Relaxed structures: P63/mmc InSe(0001) on F-43m GaP(111)B

4 cells of InSe(0001) on 4 of GaP(111)B, with [1-210] along [10-1]; the film is strained by −4.5% and −4.5% in the plane and +2.6% along its normal. The learned potential PET-MAD placed the film on the substrate, for up to three pairs of terminations. DFT then relaxed up to 6 Å on each side of the interface, with the rest of the substrate held and the rest of the film rigid, and the same atoms of each slab alone.

The interface (32 Ga, 24 In, 32 P and 24 Se atoms), relaxed in r2SCAN+rVV10:
112
Lattice="7.6854 0 0 -3.8427 6.6558 0 0 0 61.44" pbc="T T F"
Ga 1.921 1.27 6.506
Ga 0.139 4.359 6.504
Ga 3.709 4.362 6.504
P -0.211 2.099 6.606
P 4.053 2.099 6.606
P 1.922 5.79 6.608
P -1.918 5.549 6.675
Ga -0.006 2.216 8.997
Ga 3.852 2.216 8.998
Ga 1.924 5.557 8.999
Ga -1.919 5.549 9.086
P 3.851 0.005 9.824
P 7.681 0.006 9.824
P 1.923 3.329 9.812
P 5.765 3.322 9.823
Ga 0 0 12.167
Ga 3.843 0 12.167
Ga -1.921 3.328 12.167
Ga 1.921 3.328 12.167
P 1.921 1.109 12.952
P 5.764 1.109 12.952
P 0 4.437 12.952
P 3.843 4.437 12.952
Ga 1.921 1.109 15.305
Ga 5.764 1.109 15.305
Ga 0 4.437 15.305
Ga 3.843 4.437 15.305
P 0 2.219 16.089
P 3.843 2.219 16.089
P -1.921 5.546 16.089
P 1.921 5.546 16.089
Ga 0 2.219 18.442
Ga 3.843 2.219 18.442
Ga -1.921 5.546 18.442
Ga 1.921 5.546 18.442
P 0 0 19.227
P 3.843 0 19.227
P -1.921 3.328 19.227
P 1.921 3.328 19.227
Ga 0 0 21.58
Ga 3.843 0 21.58
Ga -1.921 3.328 21.58
Ga 1.921 3.328 21.58
P 1.921 1.109 22.364
P 5.764 1.109 22.364
P 0 4.437 22.364
P 3.843 4.437 22.364
Ga 1.893 1.123 24.727
Ga 5.79 1.123 24.727
Ga -0.001 4.403 24.727
Ga 3.841 4.435 24.715
P 3.841 2.206 25.435
P -1.914 5.549 25.434
P 1.911 5.549 25.435
P -0.001 2.216 25.698
Ga 3.84 2.075 27.759
Ga -1.804 5.611 27.759
Ga 1.799 5.611 27.759
Ga -0.002 2.213 28.21
P 2.04 3.393 28.649
P 5.64 3.393 28.648
P 3.84 6.511 28.65
P -0.003 6.651 28.822
Ga 3.841 4.431 29.819
Se 1.919 1.103 32.005
Se 5.778 1.102 32.006
Se 0.005 4.416 32.006
Se 3.848 4.426 32.347
In 0.006 2.207 33.413
In 3.848 2.062 33.465
In -1.79 5.609 33.465
In 1.801 5.607 33.465
In 0.004 2.209 36.207
In 3.847 2.199 36.235
In -1.908 5.542 36.235
In 1.917 5.542 36.235
Se 1.926 1.1 37.595
Se 5.769 1.1 37.595
Se 0.005 4.428 37.595
Se 3.847 4.428 37.595
Se 0.005 2.208 40.764
Se 3.848 2.208 40.764
Se -1.916 5.536 40.764
Se 1.926 5.536 40.764
In 1.926 1.099 42.13
In 5.769 1.099 42.13
In 0.005 4.427 42.13
In 3.848 4.427 42.13
In 1.925 1.1 44.906
In 5.768 1.1 44.906
In 0.004 4.428 44.906
In 3.846 4.428 44.906
Se 0.003 2.21 46.271
Se 3.846 2.21 46.271
Se -1.918 5.538 46.271
Se 1.925 5.538 46.271
Se 1.926 1.1 49.442
Se 5.769 1.1 49.442
Se 0.005 4.428 49.442
Se 3.847 4.428 49.442
In 0.005 2.21 50.808
In 3.847 2.21 50.808
In -1.917 5.538 50.808
In 1.926 5.538 50.808
In 0.002 2.215 53.581
In 3.845 2.215 53.581
In -1.919 5.543 53.581
In 1.924 5.543 53.581
Se 1.926 1.105 54.948
Se 5.768 1.105 54.948
Se 0.004 4.433 54.948
Se 3.847 4.433 54.948

The strained slab of P63/mmc InSe(0001) alone (24 In and 24 Se atoms), relaxed in r2SCAN+rVV10:
48
Lattice="7.6854 0 0 -3.8427 6.6558 0 0 0 36" pbc="T T F"
Se 1.933 1.1 6.572
Se 5.776 1.1 6.572
Se 0.011 4.427 6.572
Se 3.854 4.427 6.572
In 0.012 2.208 7.939
In 3.855 2.208 7.939
In -1.91 5.536 7.939
In 1.932 5.536 7.938
In 0.004 2.214 10.711
In 3.846 2.213 10.712
In -1.918 5.541 10.712
In 1.925 5.541 10.711
Se 1.925 1.104 12.075
Se 5.768 1.104 12.075
Se 0.003 4.432 12.075
Se 3.846 4.432 12.075
Se 0.004 2.213 15.245
Se 3.847 2.213 15.245
Se -1.918 5.541 15.245
Se 1.925 5.541 15.245
In 1.925 1.103 16.61
In 5.768 1.103 16.61
In 0.004 4.431 16.61
In 3.847 4.431 16.61
In 1.924 1.105 19.386
In 5.767 1.105 19.386
In 0.003 4.432 19.386
In 3.845 4.432 19.386
Se 0.002 2.214 20.752
Se 3.845 2.214 20.752
Se -1.919 5.542 20.752
Se 1.924 5.542 20.752
Se 1.925 1.105 23.922
Se 5.768 1.105 23.922
Se 0.003 4.432 23.922
Se 3.846 4.432 23.922
In 0.003 2.214 25.289
In 3.846 2.214 25.289
In -1.918 5.542 25.289
In 1.925 5.542 25.289
In 0.001 2.219 28.062
In 3.844 2.219 28.062
In -1.92 5.547 28.062
In 1.923 5.547 28.062
Se 1.924 1.11 29.428
Se 5.767 1.11 29.428
Se 0.003 4.438 29.428
Se 3.846 4.438 29.428

The interface (32 Ga, 24 In, 32 P and 24 Se atoms), relaxed in r2SCAN+rVV10:
112
Lattice="7.6854 0 0 -3.8427 6.6558 0 0 0 64" pbc="T T F"
P 3.844 4.443 6.784
Ga 3.846 2.469 8.3
Ga -2.137 5.426 8.306
Ga 2.137 5.429 8.304
P 3.84 0.002 8.77
Ga 0.003 2.227 9.099
P 1.94 3.34 9.393
P 5.75 3.339 9.397
P 3.843 6.647 9.393
Ga 3.841 0.005 11.318
Ga -0.001 0.017 11.73
Ga -1.903 3.321 11.732
Ga 1.908 3.322 11.731
P 1.972 1.081 12.389
P 5.71 1.078 12.389
P 3.844 4.438 12.434
P 0.001 4.501 12.389
Ga 1.921 1.109 14.755
Ga 5.764 1.109 14.755
Ga 0 4.437 14.755
Ga 3.843 4.437 14.755
P 0 2.219 15.539
P 3.843 2.219 15.539
P -1.921 5.546 15.539
P 1.921 5.546 15.539
Ga 0 2.219 17.892
Ga 3.843 2.219 17.892
Ga -1.921 5.546 17.892
Ga 1.921 5.546 17.892
P 0 0 18.677
P 3.843 0 18.677
P -1.921 3.328 18.677
P 1.921 3.328 18.677
Ga 0 0 21.03
Ga 3.843 0 21.03
Ga -1.921 3.328 21.03
Ga 1.921 3.328 21.03
P 1.921 1.109 21.814
P 5.764 1.109 21.814
P 0 4.437 21.814
P 3.843 4.437 21.814
Ga 1.921 1.109 24.167
Ga 5.764 1.109 24.167
Ga 0 4.437 24.167
Ga 3.843 4.437 24.167
P 0 2.219 24.952
P 3.843 2.219 24.952
P -1.921 5.546 24.952
P 1.921 5.546 24.952
Ga 0.001 2.194 27.303
Ga 3.843 2.211 27.322
Ga -1.935 5.546 27.303
Ga 1.936 5.546 27.303
P -1.89 3.337 28.099
P 1.891 3.337 28.099
P 0.001 6.612 28.096
P 3.843 6.647 28.055
Ga 3.844 0.465 30.391
Ga 2.335 3.074 30.393
Ga 5.352 3.073 30.392
Ga 3.845 6.64 30.393
P 1.866 1.061 31.386
P 5.823 1.06 31.384
P 3.844 4.486 31.385
Se 0.029 2.148 34.378
Se 3.871 2.142 34.377
Se -1.88 5.462 34.374
Se 1.94 5.463 34.375
In 1.954 3.246 35.745
In 5.789 3.246 35.745
In 0.03 6.583 35.745
In 3.874 6.573 35.725
In 1.953 3.244 38.517
In 5.795 3.244 38.518
In 0.031 6.573 38.518
In 3.874 6.572 38.51
Se 0.031 2.135 39.882
Se 3.874 2.135 39.882
Se -1.89 5.463 39.882
Se 1.953 5.463 39.882
Se 1.953 3.244 43.051
Se 5.796 3.244 43.051
Se 0.032 6.572 43.051
Se 3.874 6.572 43.051
In 0.032 2.134 44.417
In 3.874 2.134 44.417
In -1.89 5.462 44.417
In 1.953 5.462 44.417
In 0.03 2.135 47.193
In 3.873 2.135 47.193
In -1.891 5.463 47.193
In 1.952 5.463 47.193
Se 1.951 3.245 48.559
Se 5.794 3.245 48.559
Se 0.03 6.573 48.559
Se 3.873 6.573 48.559
Se 0.031 2.135 51.729
Se 3.874 2.135 51.729
Se -1.89 5.463 51.729
Se 1.953 5.463 51.729
In 1.953 3.245 53.095
In 5.795 3.245 53.095
In 0.031 6.573 53.095
In 3.874 6.573 53.095
In 1.951 3.25 55.869
In 5.793 3.25 55.869
In 0.029 6.578 55.869
In 3.872 6.578 55.869
Se 0.031 2.141 57.235
Se 3.874 2.141 57.235
Se -1.891 5.468 57.235
Se 1.952 5.468 57.235
